Relaxed point defects in CaO (Fm-3m)

Each is one defect in a periodic cell, named by the atoms that it adds and removes. Nearby atoms may have rearranged, and its site needn't be the most stable one. Unless it was free, the lattice is the bulk crystal's, which may come from another functional.

One interstitial Se atom (Ca27O27Se, charge -2), loosely relaxed in r2SCAN:
55
Lattice="-7.1919 0 7.1919 0 7.1919 7.1919 -7.1919 7.1919 0" pbc="T T T"
Ca -0.076 2.357 2.362
Ca -4.843 7.104 2.358
O -2.386 2.449 2.459
Ca -4.726 2.461 2.461
Ca -7.148 4.846 2.468
O -4.738 4.797 2.456
Ca -9.537 7.229 2.465
O -7.371 7.01 2.729
Ca -7.153 2.463 4.84
O -4.739 2.451 4.805
Ca -9.556 4.827 4.825
O -7.13 4.833 4.843
O -2.349 4.841 4.836
Ca -11.915 7.229 4.844
O -9.546 7.252 4.839
Ca -4.752 4.849 4.851
Ca -7.154 7.225 4.883
O -4.75 7.215 4.906
Ca -9.533 9.629 4.857
O -7.165 9.631 4.904
Ca -4.76 9.621 5.085
O -7.367 2.719 7.009
O -11.664 7.017 7.014
Ca -4.84 2.352 7.118
Ca -0.062 7.124 7.122
Ca -9.538 2.462 7.237
Ca -11.92 4.845 7.235
O -9.547 4.834 7.249
Ca -7.155 4.876 7.235
O -4.752 4.904 7.217
Ca -9.506 7.228 7.232
Ca -4.742 7.244 7.246
O -2.395 7.224 7.229
O -9.477 9.631 7.221
Ca -7.138 9.636 7.244
Ca -9.588 11.987 7.246
O -7.159 11.983 7.232
O -7.111 7.269 7.273
O -4.75 9.631 7.32
O -13.285 8.294 8.305
Ca -9.535 4.846 9.625
O -7.167 4.904 9.639
Ca -4.756 5.085 9.622
O -9.478 7.212 9.635
Ca -7.139 7.246 9.638
O -4.75 7.32 9.634
Ca -9.295 9.62 9.624
O -7.06 9.633 9.632
O -9.507 12.063 9.609
Se -11.786 9.786 9.784
O -7.152 7.226 11.983
Ca -9.586 7.255 11.989
Ca -14.321 11.988 11.995
O -9.508 9.615 12.071
O -11.96 12.065 12.068

One interstitial Se atom (Ca27O27Se), loosely relaxed in r2SCAN:
55
Lattice="-7.1919 0 7.1919 0 7.1919 7.1919 -7.1919 7.1919 0" pbc="T T T"
Ca -2.413 2.412 0.011
Ca -4.818 4.811 0.009
Ca -2.411 0.011 2.412
Ca -4.822 2.424 2.421
O -2.501 2.402 2.399
Ca -0.306 2.391 2.386
Ca -7.217 4.82 2.404
O -4.818 4.76 2.419
Ca -2.407 4.813 2.416
O -7.243 7.189 2.411
Ca -4.855 6.989 2.463
Ca -7.218 2.411 4.818
O -4.819 2.421 4.753
Ca -2.407 2.418 4.805
Ca -9.618 4.832 4.829
O -7.208 4.808 4.8
Ca -4.81 4.819 4.817
O -2.421 4.801 4.797
Ca -0.002 4.793 4.791
O -9.612 7.214 4.813
Ca -7.229 7.219 4.828
O -4.814 7.188 4.845
Ca -2.393 7.187 4.817
O -7.184 9.608 4.786
Ca -4.787 9.582 5.108
Ca -4.872 2.471 6.98
O -12.097 7.061 7.055
O -9.456 9.696 7.053
O -7.246 2.416 7.188
O -9.615 4.815 7.214
Ca -7.232 4.832 7.209
O -4.815 4.847 7.188
Ca -2.396 4.807 7.184
O -7.213 7.215 7.213
Ca -4.81 7.207 7.203
O -2.422 7.216 7.221
Ca -0.016 7.188 7.184
Ca -7.208 9.611 7.201
O -7.202 11.995 7.21
Ca -9.681 7.284 7.276
O -4.799 9.593 7.298
O -11.093 8.701 8.672
O -7.191 4.794 9.598
Ca -4.787 5.099 9.578
Ca -7.213 7.202 9.608
O -4.802 7.294 9.592
O -7.158 9.613 9.611
O -9.586 12.035 9.603
O -9.465 7.066 9.708
Ca -9.387 9.649 9.659
Se -12.105 9.705 9.708
O -7.198 7.213 11.989
Ca -4.816 7.2 11.998
O -9.586 9.608 12.038
O -12.006 11.98 11.98

One interstitial Se atom (Ca27O27Se, charge +2), loosely relaxed in r2SCAN:
55
Lattice="-7.1919 0 7.1919 0 7.1919 7.1919 -7.1919 7.1919 0" pbc="T T T"
O -2.395 2.405 2.409
O -4.826 4.643 2.428
Ca -7.188 4.785 2.408
O -7.211 7.18 2.38
Ca -2.26 4.691 2.487
Se -5.491 7.918 3.073
Ca -7.202 2.45 4.805
O -4.815 2.436 4.796
Ca -2.438 2.463 4.82
Ca -9.596 4.84 4.784
Ca -4.813 4.787 4.786
O -7.219 4.876 4.817
O -2.42 4.854 4.788
O -9.591 7.245 4.767
O -4.788 7.213 4.786
Ca -7.316 7.249 4.909
O -7.273 9.707 4.871
O -12.02 7.262 7.014
Ca -9.449 7.322 7.051
Ca -4.887 11.883 7.054
Ca -7.184 0.055 7.155
Ca -9.597 2.425 7.195
Ca -4.809 2.427 7.152
O -7.217 2.462 7.238
Ca -7.182 4.841 7.192
O -4.809 4.832 7.188
Ca -2.405 4.843 7.199
O -7.166 7.244 7.186
Ca -4.782 7.214 7.214
O -2.398 7.244 7.184
O -9.606 9.627 7.205
O -4.81 9.598 7.181
Ca -7.221 9.655 7.226
O -7.19 12.041 7.203
O -9.704 4.945 7.302
Ca -11.201 6.435 8.801
Ca -7.314 2.549 9.61
O -7.169 4.823 9.599
Ca -4.784 4.856 9.577
Ca -7.142 7.238 9.601
O -4.767 7.197 9.559
Ca -2.424 7.213 9.573
O -9.407 7.252 9.615
O -11.943 9.646 9.569
Ca -9.55 9.617 9.601
O -7.194 9.623 9.607
Ca -4.808 9.57 9.597
O -9.59 12.019 9.598
Ca -4.809 7.24 11.939
Ca -7.222 4.874 12.01
Ca -9.554 7.248 11.974
O -7.201 7.254 11.991
O -9.631 9.654 12.01
O -12.003 12.018 11.963
Ca -12.004 9.74 12.093

One interstitial Se atom (Ca27O27Se, charge +4), loosely relaxed in r2SCAN:
55
Lattice="-7.1919 0 7.1919 0 7.1919 7.1919 -7.1919 7.1919 0" pbc="T T T"
Ca -2.329 0.067 2.314
O -2.421 2.391 2.365
O -4.796 4.792 2.388
Ca -2.468 4.791 2.389
Ca -4.797 7.12 2.388
O -7.198 7.167 2.365
Ca -7.413 9.367 2.612
Ca -4.798 4.791 4.716
O -9.681 7.098 4.697
O -4.821 2.391 4.763
Ca -2.412 2.397 4.774
O -7.197 4.768 4.764
O -2.403 4.771 4.781
Ca -7.19 7.176 4.774
O -4.817 7.185 4.78
Ca -2.405 7.182 4.78
O -7.211 9.569 4.807
Ca -4.814 9.576 4.838
Ca -7.205 11.967 4.837
Ca -4.871 0.067 4.857
Ca -9.521 4.716 4.857
Ca -7.411 5.013 6.964
Ca -11.767 9.369 6.962
O -4.899 4.685 7.166
O -9.611 4.768 7.182
O -12.013 7.169 7.182
Ca -9.603 7.178 7.187
O -7.21 7.207 7.169
Ca -4.812 7.235 7.172
O -2.379 7.21 7.182
O -9.573 9.57 7.169
Ca -7.195 9.585 7.184
O -4.802 9.575 7.173
Ca -2.531 9.587 7.185
Ca -9.545 11.969 7.172
O -7.205 11.979 7.172
Ca -4.812 11.967 7.206
Ca -7.194 14.249 7.185
O -6.675 2.914 7.701
Se -5.644 3.943 8.734
O -7.199 4.675 9.482
O -4.842 7.311 9.535
O -12.106 9.58 9.48
O -9.471 11.937 9.536
O -9.597 7.184 9.559
Ca -7.203 7.239 9.566
Ca -9.541 9.576 9.567
O -7.208 9.573 9.578
Ca -4.813 9.608 9.564
Ca -7.174 11.967 9.564
Ca -11.391 12.582 10.179
Ca -7.194 9.587 11.848
O -7.194 7.21 12
O -9.571 9.585 12
O -12.033 11.939 12.101

One interstitial Se atom (Ca27O27Se, charge -1, atomic moments summing to 0.7 μB), loosely relaxed in r2SCAN:
55
Lattice="-7.1919 0 7.1919 0 7.1919 7.1919 -7.1919 7.1919 0" pbc="T T T"
Ca -4.746 2.442 2.441
O -2.406 2.444 2.447
Ca -7.159 4.826 2.449
O -4.745 4.783 2.448
Ca -9.554 7.222 2.449
Ca -0.136 2.454 2.458
Ca -4.739 7.053 2.455
O -7.35 7.03 2.592
Ca -7.159 2.447 4.83
O -4.745 2.445 4.783
Ca -9.568 4.812 4.814
O -7.143 4.827 4.831
Ca -4.756 4.838 4.844
O -2.356 4.832 4.836
Ca -11.934 7.222 4.83
O -9.554 7.237 4.831
Ca -7.168 7.211 4.836
Ca -9.543 9.624 4.845
O -4.749 7.202 4.882
O -7.179 9.632 4.882
Ca -4.768 9.613 5.073
O -7.344 2.592 7.036
O -11.788 7.038 7.038
Ca -4.747 2.443 7.054
Ca -9.551 2.447 7.226
Ca -11.933 4.83 7.226
O -9.553 4.827 7.24
Ca -7.167 4.835 7.216
O -4.749 4.879 7.205
Ca -9.545 7.213 7.216
O -7.135 7.245 7.247
Ca -4.753 7.228 7.23
O -2.359 7.235 7.237
O -9.503 9.632 7.205
Ca -7.154 9.628 7.23
Ca -9.541 12.032 7.247
O -7.145 12.022 7.238
Ca -14.301 7.273 7.276
O -4.766 9.614 7.298
O -13.039 8.539 8.554
Ca -9.543 4.839 9.628
O -7.179 4.881 9.636
Ca -4.768 5.078 9.615
O -9.501 7.201 9.636
Ca -7.153 7.229 9.631
O -4.767 7.301 9.616
Ca -9.301 9.612 9.614
O -7.079 9.613 9.616
O -9.537 12.035 9.618
Se -11.835 9.739 9.744
Ca -9.539 7.243 12.036
O -7.146 7.235 12.024
O -9.537 9.614 12.04
Ca -14.33 12.035 12.037
O -11.959 12.037 12.041

One interstitial Se atom (Ca27O27Se, charge +1, atomic moments summing to 0.8 μB), loosely relaxed in r2SCAN:
55
Lattice="-7.1919 0 7.1919 0 7.1919 7.1919 -7.1919 7.1919 0" pbc="T T T"
Ca -2.403 0.014 2.418
Ca -4.822 2.422 2.424
O -2.496 2.405 2.405
Ca -0.316 2.404 2.395
O -4.81 4.753 2.414
Ca -2.401 4.815 2.421
O -7.216 7.203 2.417
Ca -4.861 6.95 2.539
O -4.811 2.418 4.751
Ca -2.399 2.422 4.811
Ca -9.619 4.812 4.809
O -7.205 4.806 4.803
Ca -4.808 4.821 4.813
O -2.418 4.804 4.804
O -9.617 7.212 4.819
Ca -7.234 7.215 4.834
Ca -2.39 7.194 4.825
O -7.181 9.605 4.789
O -4.813 7.188 4.859
Ca -4.787 9.564 5.11
Ca -4.885 2.56 6.944
O -12.072 7.075 7.081
O -9.484 9.685 7.115
Ca -9.595 2.419 7.204
O -7.224 2.423 7.198
O -9.619 4.82 7.211
Ca -7.241 4.843 7.21
Ca -2.391 4.825 7.194
O -4.815 4.865 7.186
O -7.219 7.221 7.217
Ca -4.811 7.213 7.209
O -2.416 7.225 7.225
Ca -0.023 7.201 7.2
Ca -7.197 9.611 7.198
O -7.193 12.001 7.206
Ca -4.812 11.978 7.21
Ca -9.653 7.26 7.256
O -4.793 9.598 7.296
O -11.232 8.641 8.607
O -7.186 4.797 9.599
Ca -4.797 5.104 9.561
Ca -7.201 7.199 9.611
O -4.791 7.292 9.598
Ca -9.372 9.612 9.614
O -7.162 9.61 9.607
O -9.595 12.014 9.597
Ca -7.218 12.001 9.598
O -9.489 7.117 9.689
Se -12.08 9.698 9.702
Ca -7.191 4.794 11.985
O -7.191 7.211 12.001
Ca -4.812 7.213 11.978
O -9.595 9.599 12.015
Ca -7.219 9.602 11.995
O -12.005 11.957 11.957

One interstitial Se atom (Ca27O27Se, charge +3, atomic moments summing to 0.8 μB), loosely relaxed in r2SCAN:
55
Lattice="-7.1919 0 7.1919 0 7.1919 7.1919 -7.1919 7.1919 0" pbc="T T T"
O -2.391 2.401 2.413
O -4.843 4.677 2.439
O -7.119 7.268 2.448
Ca -2.24 4.67 2.533
Se -5.396 7.828 2.99
O -4.85 7.283 4.706
Ca -4.807 0.051 4.759
Ca -7.209 2.448 4.806
O -4.812 2.439 4.799
Ca -2.439 2.457 4.814
Ca -9.601 4.844 4.794
Ca -4.818 4.771 4.786
O -7.216 4.883 4.817
O -2.421 4.855 4.803
O -9.585 7.249 4.767
O -7.212 9.644 4.808
Ca -7.314 7.236 4.909
O -12.036 7.274 7.045
Ca -9.437 7.366 7.037
Ca -4.936 11.863 7.032
Ca -7.193 0.06 7.132
Ca -4.815 2.431 7.134
Ca -9.599 2.435 7.198
O -7.213 2.458 7.243
Ca -7.195 4.844 7.202
O -4.817 4.835 7.191
Ca -2.413 4.849 7.203
O -7.167 7.248 7.181
Ca -4.793 7.221 7.241
O -2.405 7.251 7.194
O -9.61 9.641 7.208
Ca -7.215 9.648 7.227
O -4.814 9.594 7.182
O -7.208 12.044 7.209
O -9.715 4.952 7.311
Ca -11.103 6.339 8.705
Ca -7.312 2.552 9.595
O -7.165 4.824 9.607
Ca -4.791 4.881 9.581
Ca -7.159 7.244 9.598
O -4.777 7.207 9.568
Ca -2.45 7.221 9.584
O -9.444 7.274 9.632
O -12.03 9.55 9.641
Ca -9.533 9.625 9.606
O -7.198 9.629 9.601
Ca -4.808 9.585 9.6
O -9.594 12.026 9.606
Ca -7.192 11.963 9.609
Ca -7.215 4.872 12.007
O -7.198 7.245 11.989
Ca -9.531 7.254 11.982
O -9.643 9.651 12.006
O -12.008 12.018 11.957
Ca -11.996 9.747 12.103
